Relaxed surfaces of HfAlGa2 (P-3m1)

Miller indices refer to the conventional cell with roughly a = 5.7 Å, c = 7.0 Å. A slab's termination, or an adsorbate's site, needn't be the most stable one. Unless it was free, the lattice is the bulk crystal's, which may come from another functional.

A (0001) slab (6 Al, 12 Ga and 6 Hf atoms), relaxed in r2SCAN:
24
Lattice="5.7443 0 0 -2.8722 4.9747 0 0 0 26.8326" pbc="T T F"
Ga 0 1.658 7.368
Ga -1.436 4.146 7.368
Ga 1.436 4.146 7.368
Hf 2.872 1.658 7.662
Al -1.41 2.503 9.863
Al 1.41 2.503 9.863
Al 0 4.944 9.863
Hf 0 0 10.015
Ga 1.45 0.837 12.23
Ga 4.295 0.837 12.23
Ga 2.872 3.301 12.23
Hf 0 3.316 12.286
Hf 2.872 1.658 14.547
Ga 0 1.674 14.602
Ga -1.422 4.138 14.602
Ga 1.422 4.138 14.602
Hf 0 0 16.817
Al 2.872 0.03 16.97
Al 1.462 2.472 16.97
Al 4.282 2.472 16.97
Hf 0 3.316 19.17
Ga 1.436 0.829 19.464
Ga 4.309 0.829 19.464
Ga 2.872 3.317 19.464

A (20-21) slab (15 Al, 30 Ga and 15 Hf atoms), relaxed in r2SCAN:
60
Lattice="5.7443 0 0 2.8722 14.9019 0 0 0 24.4277" pbc="T T F"
Ga 2.872 3.331 7.216
Ga 1.432 0.797 7.251
Ga 4.313 0.797 7.251
Al 1.43 5.768 7.349
Al 4.315 5.768 7.349
Ga 5.744 8.228 7.258
Ga 4.309 10.792 7.301
Ga 7.179 10.792 7.301
Al 2.872 13.246 7.404
Hf 5.744 13.259 7.646
Hf 5.744 3.239 7.653
Hf 2.872 8.309 7.694
Ga 1.467 2.485 9.846
Ga 4.277 2.485 9.846
Ga 4.359 7.395 9.81
Ga 7.13 7.395 9.81
Ga 2.872 10.035 9.81
Al 4.294 12.397 9.847
Al 7.194 12.397 9.847
Ga 5.744 14.9 9.825
Hf 2.872 4.967 9.916
Al 5.744 4.972 9.853
Hf 5.744 9.871 9.924
Hf 5.744 0.032 9.971
Hf 2.872 1.601 12.194
Ga 5.744 1.698 12.22
Al 1.436 4.13 12.214
Al 4.308 4.13 12.214
Ga 2.872 6.561 12.208
Hf 5.744 6.658 12.234
Ga 4.315 9.121 12.221
Ga 7.174 9.121 12.221
Hf 2.872 11.58 12.214
Al 5.744 11.58 12.214
Ga 4.315 14.04 12.206
Ga 7.174 14.04 12.206
Hf 5.744 3.292 14.512
Hf 2.872 8.227 14.457
Hf 5.744 13.289 14.504
Ga 1.486 0.864 14.618
Ga 4.258 0.864 14.618
Al 2.872 3.287 14.574
Ga 1.405 5.774 14.581
Ga 4.339 5.774 14.581
Ga 5.744 8.261 14.603
Al 4.294 10.764 14.581
Al 7.194 10.764 14.581
Ga 2.872 13.126 14.618
Hf 2.872 14.852 16.734
Hf 2.872 5.02 16.775
Hf 5.744 9.902 16.782
Al 2.872 9.915 17.024
Al 1.443 2.491 17.079
Al 4.302 2.491 17.079
Ga 4.309 12.369 17.127
Ga 7.179 12.369 17.127
Ga 2.872 0.031 17.17
Ga 5.744 4.928 17.212
Ga 1.441 7.462 17.177
Ga 4.304 7.462 17.177
